Relaxed surfaces of Y2C3 (I-43d)

Miller indices refer to the conventional cell with roughly a = 8.2 Å. A slab's termination, or an adsorbate's site, needn't be the most stable one. Unless it was free, the lattice is the bulk crystal's, which may come from another functional.

A (110) slab (24 C and 16 Y atoms), relaxed in r2SCAN with the first 16 atoms held:
40
Lattice="7.1387 0 0 -2.3796 6.7304 0 0 0 26.6988" pbc="T T F"
Y 5.711 3.028 11.438
C 0.211 4.898 11.763
Y 0.715 0 12.022
Y 4.284 0 12.022
C 3.781 4.898 12.28
Y 2.141 3.028 12.605
C 4.548 4.356 13.22
C 6.16 1.14 13.479
C -0.211 2.225 13.479
C 2.591 0.692 13.737
Y -0.238 4.711 14.352
C 3.358 0.149 14.677
Y 4.521 2.357 14.936
Y 3.331 5.722 14.936
C 2.168 3.515 15.195
Y 0.951 1.345 15.52
C 1.961 5.698 7.806
C 1.812 4.44 7.886
C -0.912 3.19 8.185
Y 4.768 1.26 8.568
C 5.232 3.805 8.677
Y -0.24 5.638 9.129
Y 1.119 2.38 9.171
C 0.051 0.08 9.574
Y 3.415 4.776 9.734
C 2.923 0.966 10.142
C 6.31 0.814 10.283
C 3.391 2.188 10.54
C 0.789 4.113 10.832
C 1.258 3.838 16.142
C -1.44 5.625 16.394
C 5.839 1.159 16.664
C 4.702 4.745 16.778
Y 0.969 6.468 17.161
C 4.833 1.72 17.385
Y -0.576 3.462 17.698
Y 3.071 3.278 17.786
Y 4.5 6.607 18.336
C 1.932 1.102 18.418
C 1.012 1.961 18.681

A (110) slab (48 C and 32 Y atoms), relaxed in r2SCAN with the first 32 atoms held:
80
Lattice="7.1387 0 0 -2.3796 13.4608 0 0 0 26.9574" pbc="T T F"
Y 3.331 0.337 11.438
Y 5.711 7.068 11.438
C -0.211 4.898 11.763
C 2.168 11.629 11.763
Y 0.951 2.691 12.022
Y 2.141 6.056 12.022
Y 3.331 9.421 12.022
Y 4.521 12.787 12.022
C 5.738 1.533 12.28
C 0.979 8.264 12.28
Y 4.521 3.702 12.605
Y -0.238 10.433 12.605
C 4.97 0.991 13.22
C 0.211 7.721 13.22
C 1.401 0.543 13.479
C 4.548 6.188 13.479
C 3.781 7.273 13.479
C -0.211 12.918 13.479
C 2.168 4.057 13.737
C 4.548 10.788 13.737
Y -0.238 5.385 14.352
Y 2.141 12.115 14.352
C 1.401 3.515 14.677
C 3.781 10.245 14.677
Y 3.095 1.683 14.936
Y 6.664 1.683 14.936
Y 1.905 8.413 14.936
Y 5.474 8.413 14.936
C 4.97 3.515 15.195
C 0.211 10.245 15.195
Y 3.331 5.385 15.52
Y -1.428 12.115 15.52
C -0.019 2.993 7.795
C 5.982 3.551 7.866
C 0.954 13.154 8.224
C 5.763 6.544 8.302
C 4.232 0.511 8.616
Y 1.992 1.797 8.561
C -0.425 7.356 8.569
Y 4.495 8.567 8.627
Y 0.654 5.097 9.115
Y 4.27 4.899 9.162
Y 3.061 11.839 9.187
Y -0.594 11.654 9.261
C 2.46 6.672 9.558
C -2.319 13.399 9.588
Y 5.739 1.916 9.713
Y 0.992 8.689 9.816
C 2.33 3.645 10.122
C 4.691 10.402 10.206
C 1.023 0.574 10.303
C 3.464 7.212 10.273
C 3.318 2.805 10.546
C -1.453 9.511 10.574
C 6.009 4.613 10.826
C 1.248 11.294 10.823
C 5.557 4.284 16.127
C 0.815 11.008 16.139
C 1.021 6.241 16.396
C 3.389 12.934 16.43
C 3.964 7.515 16.628
C 1.513 0.9 16.695
C 5.309 0.722 16.781
C 0.526 7.452 16.82
Y 1.027 3.614 17.225
Y 3.395 10.417 17.165
C 2.448 1.613 17.368
C 4.734 8.322 17.401
Y 1.078 12.846 17.691
Y 4.52 2.769 17.821
Y 5.887 6.035 17.788
Y -0.321 9.481 17.787
C 2.832 4.598 18.281
Y 2.42 7.101 18.334
Y -0.031 0.373 18.384
C -1.981 11.293 18.434
C 3.856 5.2 18.738
C -0.874 11.879 18.699
C -0.567 3.947 19.082
C -0.437 2.687 19.156

A (211) slab (48 C and 32 Y atoms), relaxed in r2SCAN with the first 30 atoms held:
80
Lattice="7.1387 0 0 0 11.6574 0 0 0 28.4237" pbc="T T F"
C 4.548 1.716 12.006
C 0.979 4.113 12.006
C 1.401 7.286 12.155
C 4.97 10.2 12.155
Y 6.9 0.584 12.361
Y 3.331 5.245 12.361
C 3.781 2.656 12.548
C 0.211 3.173 12.548
C 2.168 7.286 13.24
C 5.738 10.2 13.24
Y 3.331 0 13.372
Y 6.9 5.829 13.372
Y 4.521 8.159 14.043
Y 0.951 9.327 14.043
Y 1.905 2.914 14.38
Y 5.474 2.914 14.38
C 0.979 0.259 14.53
C 4.548 5.57 14.53
C 0.211 1.199 15.072
C 3.781 4.63 15.072
C 6.927 7.545 15.371
C 3.358 9.942 15.371
C 3.781 1.457 15.52
C 0.211 4.372 15.52
Y 2.141 6.413 15.726
Y 5.711 11.074 15.726
C 6.16 8.484 15.914
C 2.591 9.002 15.914
C 4.548 1.457 16.606
C 0.979 4.372 16.606
C 2.098 1.196 7.623
C 5.668 4.633 7.623
Y 4.075 2.791 7.769
Y 0.506 3.037 7.769
C 3.035 0.615 8.293
C 6.604 5.213 8.293
C 2.269 7.653 8.826
C 5.839 9.833 8.826
C 5.886 1.801 8.91
C 2.317 4.028 8.91
Y 4.442 6.413 9.001
Y 0.873 11.074 9.001
C 1.347 8.457 9.14
C 4.916 9.03 9.14
C 6.881 1.496 9.776
C 3.312 4.333 9.776
Y 4.568 0.024 10.003
Y 0.998 5.805 10.003
Y 2.067 2.288 10.73
Y 5.636 3.541 10.73
Y 3.131 8.727 11.06
Y 6.701 8.759 11.06
C 5.695 6.025 11.16
C 2.126 11.461 11.16
C 4.854 7.02 11.494
C 1.285 10.467 11.494
Y 5.734 5.854 16.709
Y 2.165 11.632 16.709
Y 6.995 2.279 17.347
Y 3.426 3.55 17.347
Y 4.222 8.693 17.764
Y 0.652 8.793 17.764
C 3.358 6.036 17.909
C 6.927 11.45 17.909
C 2.175 1.782 18.799
C 5.745 4.047 18.799
C 2.757 6.954 18.761
C 6.326 10.533 18.761
C 6.209 7.232 18.894
C 2.64 10.254 18.894
Y 4.549 0.563 19.001
Y 0.98 5.266 19.001
C 1.798 2.94 19.218
C 5.368 2.889 19.218
C 7.103 7.419 19.908
C 3.534 10.067 19.908
Y 4.634 5.872 19.959
Y 1.065 11.614 19.959
Y 2.134 8.168 20.651
Y 5.704 9.318 20.651

A (310) slab (48 C and 32 Y atoms), relaxed in r2SCAN with the first 34 atoms held:
80
Lattice="8.243 0 0 -4.1215 13.0334 0 0 0 25.3797" pbc="T T F"
C 0 9.47 11.024
Y 0.413 2.084 11.169
C 6.182 2.491 11.255
Y 3.709 2.868 11.431
Y -2.474 9.385 11.431
C 0 10.731 11.444
C 0.366 4.562 11.56
C 1.695 4.562 11.56
Y 3.709 6.256 11.689
C 4.122 11.425 11.676
Y 1.648 12.772 11.689
C -2.061 6.632 11.865
Y 0.413 7.039 11.951
C 4.122 12.686 12.096
C 6.182 2.071 12.516
Y -1.648 12.511 12.473
C 2.427 8.472 12.863
C 3.756 8.472 12.863
C 2.061 1.839 13.21
Y 6.595 4.432 13.254
C 4.122 4.257 13.631
Y 0.413 9.904 13.776
C -2.061 10.311 13.862
Y 1.648 4.171 14.037
Y 3.709 10.688 14.037
C 4.122 5.518 14.051
C 0.366 12.382 14.167
C 1.695 12.382 14.167
Y 7.83 1.042 14.296
C 0 6.212 14.282
Y 5.769 7.559 14.296
C 2.061 1.419 14.471
Y 4.534 1.826 14.557
C 0 7.473 14.703
C -1.672 6.282 7.671
C -0.537 5.766 7.886
Y 2.478 1.795 8.248
C 0.07 1.573 8.606
Y 4.493 7.212 8.603
C 2.048 7.583 8.588
C 0.298 2.86 8.722
C -2.318 10.113 8.802
C 1.998 12.521 8.778
Y 5.832 1.735 8.949
C 3.774 3.716 8.885
Y -0.32 8.047 8.939
Y 1.51 4.921 9.099
C 4.765 9.612 9.064
C 2.095 11.296 9.135
Y -0.327 11.532 9.226
Y -3.753 12.272 9.35
C 4.132 4.806 9.55
C 2.113 7.25 9.855
Y 6.585 4.818 9.985
C 2.416 0.333 10.106
C 3.75 0.738 10.201
C -2.11 7.095 10.588
Y 2.581 9.543 10.602
Y 2.445 7.446 15.134
C -2.329 9.899 15.166
C -0.421 3.156 15.445
C 6.504 3.554 15.602
Y -1.632 12.154 15.652
C 2.453 9.825 15.81
Y 4.468 4.665 16.361
Y -0.316 5.328 16.492
C 1.393 9.532 16.542
Y 1.621 12.066 16.536
C 2.107 5.604 16.577
C -3.92 12.394 16.632
Y 1.642 2.088 16.803
Y -0.718 8.69 16.812
C 1.996 4.368 16.912
C 7.77 0.435 17.021
C 4.272 0.965 17.036
C 5.988 6.635 16.967
C 5.054 7.533 16.951
Y 4.489 9.896 17.029
C 4.122 2.278 17.107
Y 6.448 2.22 17.552

A (321) slab (60 C and 40 Y atoms), relaxed in r2SCAN with the first 40 atoms held:
100
Lattice="7.1387 0 0 -2.3796 17.807 0 0 0 27.3442" pbc="T T F"
C 3.781 12.176 11.531
C -2.168 16.627 11.531
C 0.211 12.684 11.628
C 4.548 3.216 11.824
Y 4.521 5.85 11.835
Y 3.331 9.412 11.837
Y 3.331 14.753 11.835
C 1.401 16.797 12.019
Y 0.951 6.997 12.056
C 3.781 2.19 12.179
C 0.211 1.851 12.57
Y -0.238 15.136 12.939
C -0.211 4.996 13.023
C 0.979 9.447 13.023
C 2.168 16.592 13.085
Y 2.141 3.817 13.158
Y 1.905 12.083 13.378
Y 5.474 12.083 13.378
C 3.358 7.349 13.476
C 0.979 1.646 13.636
C 6.16 5.816 13.734
C 0.211 10.268 13.734
C 2.591 6.324 13.831
Y 5.711 3.052 14.04
Y 5.711 8.394 14.038
C 4.548 14.663 14.027
Y 4.521 17.297 14.038
C 3.781 10.437 14.222
Y 3.331 0.637 14.259
C 3.781 13.637 14.382
C 0.211 13.299 14.773
Y 2.141 8.776 15.142
C 3.358 3.088 15.226
C -0.211 16.443 15.226
C 4.548 10.232 15.288
Y 2.141 15.264 15.361
Y 0.715 5.724 15.581
Y 4.284 5.724 15.581
C 5.738 0.99 15.679
C 0.979 13.094 15.839
Y 6.079 1.955 7.933
C 5.436 4.17 8.519
C 4.67 5.21 8.675
C 3.741 13.932 8.826
C 2.663 14.637 8.848
C 4.9 0.012 8.856
Y 4.452 16.411 8.858
C 0.749 0.771 9.007
Y -0.532 6.91 9.099
Y 3.036 6.988 9.114
C 4.146 1.056 9.157
C 1.127 8.734 9.326
C 0.835 2.039 9.39
C 1.784 9.818 9.57
Y 3.287 3.263 9.69
Y 0.963 15.941 9.706
Y 2.192 12.251 9.788
C 1.223 5.653 9.984
Y -1.4 13.335 9.983
C 4.774 7.873 10.399
Y -0.158 3.733 10.732
C 2.19 5.179 10.824
C -1.569 15.577 10.888
Y -0.335 10.141 11.003
C 4.71 11.316 11.078
Y 1.856 0.629 11.261
Y 5.485 0.623 11.286
C 5.78 7.938 11.322
C 0.994 13.755 11.311
C -1.155 16.976 16.041
Y 0.887 2.034 16.093
C -0.143 8.211 16.107
Y -0.18 10.96 16.132
C 2.665 3.795 16.19
C 6.209 3.997 16.235
Y -1.398 14.438 16.207
C 4.795 0.201 16.283
Y 3.414 12.083 16.377
C 6.01 7.368 16.512
C 2.677 7.218 16.936
Y 4.542 2.46 17.228
C 2.112 10.116 17.231
C -0.235 4.031 17.341
Y 4.505 9.034 17.456
C -1.375 12.413 17.629
C 3.312 14.462 17.555
Y 4.306 17.186 17.729
Y 0.666 17.048 17.77
C 2.377 6.356 17.869
C 2.434 15.398 17.937
C 5.328 11.248 18.144
Y 0.797 8.296 18.195
C 1.791 10.947 18.18
Y 1.053 13.312 18.294
C 1.35 1.191 18.431
Y 1.794 4.119 18.416
C 2.532 1.7 18.504
C -1.385 15.778 19.042
C -0.422 14.951 19.173
Y 4.636 13.522 19.273
